Relaxed structures from a DFT study of these cases:
- bis(ethylbenzene)molybdenum adsorbed on a full inhibitor layer of pyridine (bound by pyridine → C5H4N* + ½ H2; 4.6 per nm²) on bare Mo(110)
- the reaction Mo(PhEt)2 → C16H19Mo* + H* (by C-H scission; Mo(PhEt)2 = bis(ethylbenzene)molybdenum) at a full inhibitor layer of pyridine (bound by pyridine → C5H4N* + ½ H2; 4.6 per nm²) on bare Mo(110)
- the reaction [C5H4N]* + Mo(PhEt)2 → [C5H4N]Mo(PhEt)* + PhEt (Mo(PhEt)2 = bis(ethylbenzene)molybdenum) at a full inhibitor layer of pyridine (bound by pyridine → C5H4N* + ½ H2; 4.6 per nm²) on bare Mo(110)
- the reaction Mo(PhEt)2 → Mo(PhEt)* + PhEt* (Mo(PhEt)2 = bis(ethylbenzene)molybdenum) at a full inhibitor layer of pyridine (bound by pyridine → C5H4N* + ½ H2; 4.6 per nm²) on bare Mo(110)
- bis(ethylbenzene)molybdenum adsorbed on a full inhibitor layer of pyridine (bound by pyridine → C5H4N* + ½ H2; 4.6 per nm²), less one molecule per cell, on bare Mo(110)
- the reaction Mo(PhEt)2 → C16H19Mo* + H* (by C-H scission; Mo(PhEt)2 = bis(ethylbenzene)molybdenum) at a full inhibitor layer of pyridine (bound by pyridine → C5H4N* + ½ H2; 4.6 per nm²), less one molecule per cell, on bare Mo(110)
- the reaction Mo(PhEt)2 → Mo(PhEt)* + PhEt* (Mo(PhEt)2 = bis(ethylbenzene)molybdenum) at a full inhibitor layer of pyridine (bound by pyridine → C5H4N* + ½ H2; 4.6 per nm²), less one molecule per cell, on bare Mo(110)

They can include metastable forms and reference structures, such as a clean host or a free molecule. Learned potentials proposed many of the starting structures, and made any amorphous part.

A slab (C51H48Mo89N7), relaxed in r2SCAN+rVV10 with the first 44 atoms held:
195
Lattice="12.9631 0 0 -6.1003 11.8623 0 0 0 32.5" pbc="T T F"
Mo 6.482 0 6
Mo 9.15 0.539 6
Mo 11.819 1.078 6
Mo 1.525 1.618 6
Mo 4.194 2.157 6
Mo 6.863 2.696 6
Mo 9.532 3.235 6
Mo -0.762 3.774 6
Mo 1.906 4.314 6
Mo 4.575 4.853 6
Mo 7.244 5.392 6
Mo -3.05 5.931 6
Mo -0.381 6.47 6
Mo 2.288 7.01 6
Mo 4.957 7.549 6
Mo 7.625 8.088 6
Mo -2.669 8.627 6
Mo 0 9.166 6
Mo 2.669 9.706 6
Mo 5.338 10.245 6
Mo -4.957 10.784 6
Mo -2.288 11.323 6
Mo 0 0 8.223
Mo 2.669 0.539 8.223
Mo 5.338 1.078 8.223
Mo 8.007 1.618 8.223
Mo 10.676 2.157 8.223
Mo 0.381 2.696 8.223
Mo 3.05 3.235 8.223
Mo 5.719 3.774 8.223
Mo 8.388 4.314 8.223
Mo -1.906 4.853 8.223
Mo 0.763 5.392 8.223
Mo 3.431 5.931 8.223
Mo 6.1 6.47 8.223
Mo 8.769 7.01 8.223
Mo -1.525 7.549 8.223
Mo 1.144 8.088 8.223
Mo 3.813 8.627 8.223
Mo 6.482 9.166 8.223
Mo -3.813 9.706 8.223
Mo -1.144 10.245 8.223
Mo 1.525 10.784 8.223
Mo 4.194 11.323 8.223
Mo 6.454 0.012 10.415
Mo 6.875 2.697 10.448
Mo -0.775 3.784 10.404
Mo 2.286 7.02 10.45
Mo 4.973 7.538 10.439
Mo 7.624 8.111 10.449
Mo 2.678 9.689 10.45
Mo 5.31 10.259 10.439
Mo -2.285 11.287 10.434
Mo 9.141 0.54 10.483
Mo 11.828 1.083 10.493
Mo 1.551 1.61 10.454
Mo 4.171 2.164 10.466
Mo 9.542 3.246 10.476
Mo 1.881 4.298 10.49
Mo 4.562 4.839 10.465
Mo 7.241 5.387 10.469
Mo 9.888 5.958 10.459
Mo -0.383 6.478 10.476
Mo -2.657 8.628 10.458
Mo 0.018 9.18 10.481
Mo -4.974 10.769 10.476
Mo 5.372 1.073 12.542
Mo 2.624 0.509 12.585
Mo 8.021 1.629 12.642
Mo 5.742 3.789 12.644
Mo 8.371 4.297 12.643
Mo -1.834 4.832 12.63
Mo 0.789 5.395 12.629
Mo 3.406 5.874 12.605
Mo 6.06 6.487 12.588
Mo 8.77 7.007 12.582
Mo -1.513 7.552 12.621
Mo 3.806 8.681 12.608
Mo -1.151 10.223 12.631
Mo 4.212 11.33 12.62
Mo 6.855 11.821 12.63
Mo 10.68 2.149 12.658
Mo 0.339 2.662 12.691
Mo 1.15 8.011 12.666
Mo 6.454 9.127 12.665
Mo -3.741 9.763 12.719
Mo 1.533 10.832 12.661
Mo 3.166 3.199 12.778
C 1.18 1.427 14.246
C -2.64 6.28 14.201
C 2.796 10.064 14.243
C 6.814 0.615 14.252
C -1.283 3.331 14.275
N -0.167 4.232 14.265
N 5.113 5.41 14.255
N 9.137 5.496 14.311
N 2.383 8.701 14.35
N 0.011 11.227 14.254
N 2.556 1.775 14.363
C 4.056 4.456 14.38
C 7.232 9.34 14.658
N -4.374 9.487 14.77
H 6.412 6.767 15.17
H 12.453 0.626 15.346
H -1.133 7.316 15.348
C 0.558 0.818 15.383
H 1.222 5.321 15.357
C 5.606 6.065 15.367
C -2.077 6.779 15.414
H -0.706 9.622 15.358
C 3.279 10.698 15.433
H 3.546 11.751 15.369
C 6.984 1.237 15.531
C 3.267 1.362 15.47
H 4.323 1.605 15.453
H 7.479 2.203 15.544
C 0.366 4.667 15.461
H 2.268 6.994 15.532
C 2.543 8.041 15.547
C -0.322 10.632 15.455
H 10.28 2.353 15.593
C 11.157 2.995 15.564
H 7.725 4.627 15.558
C 8.599 5.268 15.553
C 3.562 4.29 15.716
H 5.418 9.068 15.769
C 6.49 9.184 15.842
H 2.737 3.611 15.863
C -3.767 9.487 15.964
H -2.696 9.639 15.954
C 1.272 0.531 16.516
C 2.664 0.78 16.546
C 5.123 5.872 16.621
C -2.664 6.567 16.631
C 3.351 10.031 16.625
C 6.528 0.675 16.695
C -1.263 3.459 16.726
C -0.134 4.31 16.669
C 9.128 5.781 16.701
C 2.985 8.661 16.676
C -0.167 11.252 16.653
C 4.06 4.958 16.8
C 7.115 9.145 17.078
C -4.465 9.306 17.145
H 0.777 0.089 17.372
H 3.267 0.51 17.405
H 9.073 0.842 17.417
H 5.551 6.434 17.442
H -2.214 6.963 17.534
H 3.692 10.534 17.522
H 6.646 1.186 17.643
H 0.332 4.69 17.57
H 8.656 5.555 17.648
H 3.059 8.091 17.594
H -0.482 10.744 17.558
H 11.266 3.199 17.68
H 3.635 4.788 17.784
H 6.53 9.008 17.983
H 7.911 2.937 18.135
H -3.931 9.299 18.087
C 9.471 1.424 18.239
H 11.168 0.112 18.583
C 8.805 2.605 18.651
H 1.542 10.188 18.745
C 10.646 1.007 18.909
H 0.722 1.972 18.937
H 0.861 7.925 19.522
C 9.311 3.355 19.739
H 2.843 9.447 19.654
C 1.832 9.855 19.745
H 6.193 0.102 19.842
C 11.165 1.747 20.003
C 0.674 2.137 20.016
H 8.796 4.25 20.068
H 0.554 3.21 20.181
C 0.873 8.764 20.222
H -0.146 9.151 20.302
C 10.482 2.924 20.411
H 12.627 0.288 20.516
Mo 8.976 1.219 20.453
H 1.628 1.832 20.451
C 6.96 0.171 20.607
C -0.493 1.364 20.638
C 1.868 11.035 20.672
H 1.161 8.387 21.205
H 10.862 3.493 21.253
H 6.195 2.03 21.429
C 6.957 1.262 21.51
H -0.536 1.56 21.714
H 3.656 10.403 21.721
C 2.87 11.15 21.672
C 7.969 1.371 22.493
C 8.977 0.379 22.575
H 7.98 2.215 23.172
H 9.763 0.464 23.316

A slab (C51H48Mo89N7), relaxed in r2SCAN+rVV10 with the first 44 atoms held:
195
Lattice="12.9631 0 0 -6.1003 11.8623 0 0 0 32.5" pbc="T T F"
Mo 6.482 0 6
Mo 9.15 0.539 6
Mo 11.819 1.078 6
Mo 1.525 1.618 6
Mo 4.194 2.157 6
Mo 6.863 2.696 6
Mo 9.532 3.235 6
Mo -0.762 3.774 6
Mo 1.906 4.314 6
Mo 4.575 4.853 6
Mo 7.244 5.392 6
Mo -3.05 5.931 6
Mo -0.381 6.47 6
Mo 2.288 7.01 6
Mo 4.957 7.549 6
Mo 7.625 8.088 6
Mo -2.669 8.627 6
Mo 0 9.166 6
Mo 2.669 9.706 6
Mo 5.338 10.245 6
Mo -4.957 10.784 6
Mo -2.288 11.323 6
Mo 0 0 8.223
Mo 2.669 0.539 8.223
Mo 5.338 1.078 8.223
Mo 8.007 1.618 8.223
Mo 10.676 2.157 8.223
Mo 0.381 2.696 8.223
Mo 3.05 3.235 8.223
Mo 5.719 3.774 8.223
Mo 8.388 4.314 8.223
Mo -1.906 4.853 8.223
Mo 0.763 5.392 8.223
Mo 3.431 5.931 8.223
Mo 6.1 6.47 8.223
Mo 8.769 7.01 8.223
Mo -1.525 7.549 8.223
Mo 1.144 8.088 8.223
Mo 3.813 8.627 8.223
Mo 6.482 9.166 8.223
Mo -3.813 9.706 8.223
Mo -1.144 10.245 8.223
Mo 1.525 10.784 8.223
Mo 4.194 11.323 8.223
Mo 6.454 0.011 10.416
Mo 6.875 2.696 10.448
Mo -0.775 3.784 10.404
Mo 2.285 7.02 10.449
Mo 4.973 7.538 10.438
Mo 7.623 8.112 10.448
Mo 2.677 9.689 10.449
Mo 5.311 10.26 10.44
Mo -2.285 11.287 10.434
Mo 9.141 0.54 10.483
Mo 11.829 1.084 10.493
Mo 1.551 1.611 10.454
Mo 4.171 2.164 10.465
Mo 9.542 3.247 10.475
Mo 1.88 4.298 10.49
Mo 4.563 4.839 10.464
Mo 7.241 5.387 10.469
Mo 9.887 5.957 10.459
Mo -0.384 6.477 10.476
Mo -2.658 8.628 10.459
Mo 0.017 9.179 10.48
Mo -4.974 10.769 10.476
Mo 5.372 1.073 12.542
Mo 2.625 0.509 12.583
Mo 8.021 1.629 12.641
Mo 5.741 3.79 12.644
Mo 8.367 4.296 12.642
Mo -1.833 4.832 12.634
Mo 0.788 5.395 12.628
Mo 3.406 5.874 12.604
Mo 6.06 6.488 12.589
Mo 8.77 7.005 12.583
Mo -1.514 7.555 12.623
Mo 3.807 8.68 12.607
Mo -1.151 10.222 12.635
Mo 4.212 11.329 12.619
Mo 6.855 11.821 12.631
Mo 10.68 2.148 12.658
Mo 0.34 2.662 12.694
Mo 1.148 8.011 12.661
Mo 6.453 9.127 12.668
Mo -3.742 9.761 12.719
Mo 1.531 10.832 12.658
Mo 3.167 3.201 12.776
C 1.188 1.431 14.247
C -2.65 6.272 14.205
C 2.803 10.061 14.236
C 6.811 0.61 14.251
C -1.284 3.329 14.277
N -0.17 4.231 14.265
N 5.109 5.414 14.256
N 9.124 5.493 14.312
N 2.377 8.702 14.342
N 0.011 11.221 14.263
N 2.566 1.778 14.358
C 4.055 4.459 14.38
C 7.221 9.343 14.666
N -4.382 9.483 14.767
H 6.395 6.785 15.171
H 12.469 0.628 15.357
C 0.575 0.817 15.386
H 4.342 1.605 15.435
H 1.219 5.32 15.358
C 5.589 6.082 15.367
C -2.092 6.772 15.419
H -1.149 7.313 15.356
H -0.678 9.613 15.38
C 3.268 10.695 15.433
H 3.546 11.744 15.369
C 7.004 1.233 15.526
C 3.286 1.359 15.457
H 7.488 2.205 15.53
C 0.359 4.671 15.462
H 2.224 7.001 15.525
C 2.506 8.046 15.543
C -0.29 10.622 15.47
H 10.274 2.358 15.593
C 11.15 3.001 15.566
H 7.707 4.623 15.554
C 8.584 5.261 15.553
C 3.554 4.296 15.715
H 5.414 9.092 15.795
H 2.735 3.611 15.862
C 6.488 9.198 15.858
H -2.693 9.626 15.936
C -3.765 9.481 15.955
C 1.299 0.518 16.509
C 2.692 0.765 16.531
C 5.093 5.903 16.618
C -2.679 6.554 16.635
C 3.302 10.036 16.63
C 6.585 0.662 16.699
C -1.282 3.48 16.727
C -0.15 4.328 16.67
C 9.114 5.766 16.703
C 2.923 8.668 16.68
C -0.101 11.235 16.668
C 4.036 4.982 16.797
C 7.125 9.156 17.088
C -4.453 9.305 17.142
H 9.159 0.949 17.334
H 0.814 0.069 17.365
H 3.3 0.487 17.383
H 5.507 6.479 17.436
H -2.23 6.95 17.539
H 3.607 10.549 17.534
H 6.721 1.171 17.646
H 0.311 4.717 17.57
H 2.97 8.099 17.6
H -0.378 10.718 17.579
H 11.238 3.231 17.681
H 8.643 5.535 17.651
H 3.602 4.82 17.778
H 11.409 0.099 18.037
H 6.548 9.025 18
H -3.912 9.295 18.08
C 9.623 1.322 18.239
C 10.889 0.83 18.649
H 0.919 2.086 18.736
H 7.992 2.679 18.705
C 8.958 2.298 19.017
H 4.367 9.129 19.061
H 1.919 9.913 19.104
C 11.496 1.298 19.843
C 0.964 1.895 19.811
H -5.968 11.757 19.752
C 2.167 10.402 20.041
H 1.973 1.556 20.052
H 4.513 6.864 20.095
H 2.838 7.431 20.112
C 4.306 9.031 20.147
H 0.351 11.597 20.073
C -0.083 0.858 20.227
C 9.541 2.757 20.222
Mo 9.402 0.489 20.341
H 0.792 2.842 20.328
C 3.838 7.619 20.507
H 5.314 9.201 20.535
C 10.805 2.256 20.63
C 1.274 11.36 20.589
C 3.387 10.087 20.697
H 9.023 3.485 20.835
H -0.036 0.698 21.308
H 11.251 2.605 21.555
H 3.796 7.485 21.59
C 7.692 0.144 21.809
C 3.699 10.755 21.91
H 7.016 0.88 22.226
H 4.635 10.532 22.412
C 2.809 11.709 22.467
H 9.164 0.351 23.39

A slab (C51H48Mo89N7), relaxed in r2SCAN+rVV10 with the first 44 atoms held:
195
Lattice="12.9631 0 0 -6.1003 11.8623 0 0 0 32.5" pbc="T T F"
Mo 6.482 0 6
Mo 9.15 0.539 6
Mo 11.819 1.078 6
Mo 1.525 1.618 6
Mo 4.194 2.157 6
Mo 6.863 2.696 6
Mo 9.532 3.235 6
Mo -0.762 3.774 6
Mo 1.906 4.314 6
Mo 4.575 4.853 6
Mo 7.244 5.392 6
Mo -3.05 5.931 6
Mo -0.381 6.47 6
Mo 2.288 7.01 6
Mo 4.957 7.549 6
Mo 7.625 8.088 6
Mo -2.669 8.627 6
Mo 0 9.166 6
Mo 2.669 9.706 6
Mo 5.338 10.245 6
Mo -4.957 10.784 6
Mo -2.288 11.323 6
Mo 0 0 8.223
Mo 2.669 0.539 8.223
Mo 5.338 1.078 8.223
Mo 8.007 1.618 8.223
Mo 10.676 2.157 8.223
Mo 0.381 2.696 8.223
Mo 3.05 3.235 8.223
Mo 5.719 3.774 8.223
Mo 8.388 4.314 8.223
Mo -1.906 4.853 8.223
Mo 0.763 5.392 8.223
Mo 3.431 5.931 8.223
Mo 6.1 6.47 8.223
Mo 8.769 7.01 8.223
Mo -1.525 7.549 8.223
Mo 1.144 8.088 8.223
Mo 3.813 8.627 8.223
Mo 6.482 9.166 8.223
Mo -3.813 9.706 8.223
Mo -1.144 10.245 8.223
Mo 1.525 10.784 8.223
Mo 4.194 11.323 8.223
Mo 6.479 0.007 10.444
Mo 1.543 1.609 10.446
Mo 6.87 2.688 10.441
Mo -0.773 3.79 10.404
Mo 2.294 7.01 10.431
Mo 4.98 7.538 10.447
Mo 7.63 8.105 10.446
Mo 5.314 10.243 10.402
Mo 9.131 0.534 10.481
Mo 11.802 1.066 10.502
Mo 4.165 2.172 10.45
Mo 9.541 3.246 10.474
Mo 1.879 4.303 10.483
Mo 4.562 4.834 10.459
Mo 7.246 5.381 10.463
Mo 9.893 5.963 10.457
Mo -0.387 6.478 10.473
Mo -2.651 8.642 10.473
Mo 0.027 9.183 10.487
Mo 2.69 9.692 10.472
Mo -4.975 10.769 10.474
Mo -2.273 11.304 10.451
Mo 2.602 0.54 12.593
Mo 5.369 1.09 12.552
Mo 8.02 1.667 12.613
Mo 10.689 2.155 12.644
Mo 5.715 3.769 12.634
Mo 8.385 4.312 12.606
Mo -1.858 4.825 12.631
Mo 0.786 5.388 12.609
Mo 3.39 5.884 12.602
Mo 6.071 6.447 12.58
Mo 8.726 7.052 12.593
Mo -1.554 7.547 12.622
Mo 1.126 8.024 12.631
Mo 3.84 8.668 12.61
Mo 6.849 11.819 12.604
Mo 0.309 2.696 12.656
Mo 6.52 9.108 12.68
Mo -3.716 9.792 12.725
Mo -1.204 10.287 12.687
Mo 1.581 10.729 12.696
Mo 3.144 3.204 12.768
Mo 4.207 11.337 12.829
H 4.981 9.708 13.693
C 6.921 0.344 14.128
C 1.074 1.394 14.174
C -2.625 6.356 14.2
C -1.221 3.387 14.295
N -0.122 4.309 14.26
N 5.244 5.267 14.258
N 9.262 5.423 14.271
N -0.466 11.634 14.35
N 2.395 1.859 14.399
C 4.042 4.489 14.366
N 2.68 8.45 14.398
C 1.58 9.302 14.438
C 7.358 8.991 14.671
N -4.271 9.297 14.751
H 8.383 1.742 14.938
H 12.362 0.345 15.053
C 7.43 1.235 15.128
H 2.913 11.53 15.106
C 4 11.595 15.066
C 0.428 0.656 15.212
H 6.81 6.249 15.204
H 10.317 0.786 15.255
H 1.213 5.531 15.283
H 3.886 7.045 15.336
C 0.428 4.795 15.422
C 5.906 5.683 15.39
C -2.061 6.777 15.437
H -1.195 7.431 15.397
C 2.976 7.617 15.447
H 8.043 4.243 15.471
C 8.824 4.995 15.501
C 0.706 9.112 15.545
C 2.963 1.625 15.619
C 11.277 3.069 15.608
H -0.219 9.662 15.561
C -0.977 11.719 15.62
H 3.951 2.036 15.742
H 10.384 2.466 15.705
C 3.555 4.351 15.705
H 2.598 3.874 15.835
H 5.677 8.335 15.827
H -1.899 11.182 15.775
C 6.719 8.616 15.865
C -3.614 9.288 15.917
H -2.553 9.489 15.864
H 4.152 9.773 16.236
C 4.488 10.811 16.291
C 1.043 0.423 16.417
C 6.84 1.368 16.356
H 5.575 10.79 16.375
C 5.704 0.577 16.627
C 2.329 0.955 16.63
C -2.552 6.367 16.646
C 2.198 7.539 16.567
C 1.002 8.278 16.6
C -1.084 3.524 16.746
C 0.011 4.408 16.654
C 5.459 5.451 16.654
C 9.339 5.454 16.678
C 4.228 4.779 16.815
H 7.275 2.002 17.119
C 7.396 8.591 17.071
C -4.228 8.97 17.112
H -5.558 11.723 17.197
H 2.495 6.885 17.376
H 0.319 8.188 17.439
H 0.489 4.821 17.533
H 6.04 5.814 17.493
C 3.892 11.456 17.519
H 5.247 0.574 17.609
H 2.841 0.822 17.575
H 8.943 5.073 17.611
H -2.099 6.716 17.567
H 2.195 10.127 17.638
H 11.553 1.075 17.718
H -1.495 3.267 17.713
H 3.809 4.614 17.803
H 6.887 8.266 17.97
H -3.655 8.96 18.031
C 10.593 0.744 18.094
C 2.656 11.015 18.051
H 4.794 7.913 18.553
C 9.94 1.477 19.121
C 2.005 11.724 19.091
H 6.618 9.549 19.453
H 1.059 11.365 19.481
C 8.687 1.04 19.616
H 10.411 2.356 19.551
H 3.444 7.528 19.597
C 4.509 7.776 19.602
H 5.126 5.687 19.704
Mo 4.084 11.204 19.841
C 5.309 6.63 20.223
H 6.381 6.836 20.184
C 5.872 9.847 20.178
H 8.198 1.584 20.416
C 4.699 9.064 20.354
H 6.967 11.631 20.766
C 6.073 11.038 20.924
H 5.04 6.495 21.273
C 3.727 9.5 21.293
H 2.821 8.92 21.427
C 5.1 11.457 21.861
C 3.92 10.694 22.038
H 11.339 0.515 22.416
H 3.158 11.026 22.734

A slab (C51H48Mo89N7), relaxed in r2SCAN+rVV10 with the first 44 atoms held:
195
Lattice="12.9631 0 0 -6.1003 11.8623 0 0 0 32.5" pbc="T T F"
Mo 6.482 0 6
Mo 9.15 0.539 6
Mo 11.819 1.078 6
Mo 1.525 1.618 6
Mo 4.194 2.157 6
Mo 6.863 2.696 6
Mo 9.532 3.235 6
Mo -0.762 3.774 6
Mo 1.906 4.314 6
Mo 4.575 4.853 6
Mo 7.244 5.392 6
Mo -3.05 5.931 6
Mo -0.381 6.47 6
Mo 2.288 7.01 6
Mo 4.957 7.549 6
Mo 7.625 8.088 6
Mo -2.669 8.627 6
Mo 0 9.166 6
Mo 2.669 9.706 6
Mo 5.338 10.245 6
Mo -4.957 10.784 6
Mo -2.288 11.323 6
Mo 0 0 8.223
Mo 2.669 0.539 8.223
Mo 5.338 1.078 8.223
Mo 8.007 1.618 8.223
Mo 10.676 2.157 8.223
Mo 0.381 2.696 8.223
Mo 3.05 3.235 8.223
Mo 5.719 3.774 8.223
Mo 8.388 4.314 8.223
Mo -1.906 4.853 8.223
Mo 0.763 5.392 8.223
Mo 3.431 5.931 8.223
Mo 6.1 6.47 8.223
Mo 8.769 7.01 8.223
Mo -1.525 7.549 8.223
Mo 1.144 8.088 8.223
Mo 3.813 8.627 8.223
Mo 6.482 9.166 8.223
Mo -3.813 9.706 8.223
Mo -1.144 10.245 8.223
Mo 1.525 10.784 8.223
Mo 4.194 11.323 8.223
Mo 6.479 0.006 10.443
Mo 1.543 1.609 10.446
Mo 6.87 2.687 10.442
Mo -0.772 3.79 10.403
Mo 2.295 7.011 10.431
Mo 4.981 7.538 10.447
Mo 7.629 8.104 10.446
Mo 5.314 10.243 10.402
Mo 9.13 0.534 10.48
Mo 11.802 1.066 10.501
Mo 4.166 2.172 10.451
Mo 9.541 3.245 10.473
Mo 1.88 4.303 10.483
Mo 4.562 4.834 10.459
Mo 7.247 5.38 10.462
Mo 9.893 5.964 10.457
Mo -0.387 6.477 10.474
Mo -2.65 8.642 10.474
Mo 0.027 9.183 10.486
Mo 2.69 9.69 10.469
Mo -4.975 10.77 10.473
Mo -2.272 11.304 10.453
Mo 2.6 0.54 12.594
Mo 5.372 1.089 12.555
Mo 8.018 1.666 12.613
Mo 10.687 2.154 12.642
Mo 5.716 3.77 12.637
Mo 8.383 4.31 12.605
Mo -1.862 4.827 12.629
Mo 0.787 5.388 12.61
Mo 3.392 5.883 12.599
Mo 6.072 6.447 12.581
Mo 8.725 7.052 12.594
Mo -1.553 7.548 12.622
Mo 1.127 8.026 12.631
Mo 3.839 8.667 12.608
Mo 6.849 11.821 12.603
Mo 0.308 2.697 12.656
Mo 6.52 9.108 12.68
Mo -3.717 9.792 12.726
Mo -1.205 10.287 12.688
Mo 1.585 10.732 12.696
Mo 3.144 3.203 12.769
Mo 4.206 11.337 12.831
H 4.98 9.707 13.693
C 6.917 0.329 14.135
C 1.07 1.392 14.174
C -2.626 6.357 14.2
C -1.22 3.392 14.294
N -0.119 4.311 14.261
N 5.243 5.267 14.258
N 9.262 5.423 14.269
N 2.389 1.862 14.401
C 4.04 4.491 14.367
N 2.677 8.452 14.397
C 1.58 9.309 14.439
N -0.478 11.634 14.351
C 7.362 8.995 14.67
N -4.267 9.301 14.753
H 8.387 1.715 14.955
H 12.359 0.34 15.052
C 7.425 1.222 15.135
H 2.917 11.521 15.104
C 4.004 11.594 15.07
C 0.423 0.656 15.213
H 6.808 6.252 15.202
H 10.314 0.786 15.261
H 1.212 5.534 15.289
H 3.88 7.044 15.334
C 0.427 4.797 15.425
C 5.904 5.687 15.389
C -2.064 6.778 15.438
H -1.199 7.434 15.399
C 2.973 7.619 15.446
H 8.041 4.242 15.467
C 8.821 4.996 15.498
C 0.709 9.124 15.55
C 2.952 1.638 15.626
C 11.274 3.074 15.604
H -0.214 9.678 15.569
C -1 11.732 15.616
H 10.378 2.473 15.697
C 3.551 4.358 15.705
H 3.937 2.054 15.751
H 2.593 3.884 15.836
H 5.679 8.336 15.823
H -1.927 11.204 15.766
C 6.721 8.619 15.864
C -3.613 9.293 15.921
H -2.551 9.493 15.87
H 4.155 9.775 16.243
C 4.492 10.813 16.297
C 1.034 0.433 16.422
C 6.826 1.366 16.358
H 5.579 10.791 16.381
C 5.679 0.591 16.623
C 2.316 0.972 16.638
C -2.558 6.37 16.645
C 2.197 7.546 16.569
C 1.005 8.29 16.605
C -1.093 3.529 16.745
C 0.003 4.412 16.656
C 5.456 5.458 16.654
C 9.333 5.456 16.676
C 4.223 4.789 16.816
H 7.261 2.003 17.12
C 7.396 8.595 17.071
C -4.229 8.975 17.115
H -5.566 11.734 17.203
H 2.495 6.893 17.378
H 0.324 8.206 17.446
H 0.478 4.826 17.538
H 6.037 5.823 17.492
C 3.895 11.462 17.522
H 5.213 0.599 17.601
H 2.824 0.849 17.587
H 8.935 5.076 17.609
H -2.106 6.72 17.567
H 2.188 10.147 17.631
H 11.563 1.075 17.725
H -1.508 3.275 17.71
H 3.803 4.628 17.803
H 6.885 8.271 17.969
H -3.658 8.968 18.035
C 2.654 11.03 18.048
C 10.599 0.75 18.098
H 4.777 7.928 18.548
C 9.944 1.489 19.118
C 2.003 11.743 19.086
H 6.608 9.561 19.441
H 10.414 2.37 19.543
H 1.051 11.393 19.467
C 8.688 1.058 19.61
H 3.435 7.539 19.602
C 4.5 7.789 19.598
H 5.115 5.698 19.699
Mo 4.078 11.215 19.843
C 5.307 6.643 20.212
H 6.379 6.847 20.156
C 5.867 9.858 20.172
H 8.196 1.61 20.403
C 4.695 9.075 20.352
H 6.958 11.647 20.745
C 6.07 11.05 20.916
H 5.054 6.513 21.266
C 3.726 9.512 21.295
H 2.816 8.937 21.426
C 5.103 11.466 21.86
C 3.925 10.702 22.044
H 11.342 0.527 22.411
H 3.168 11.034 22.745
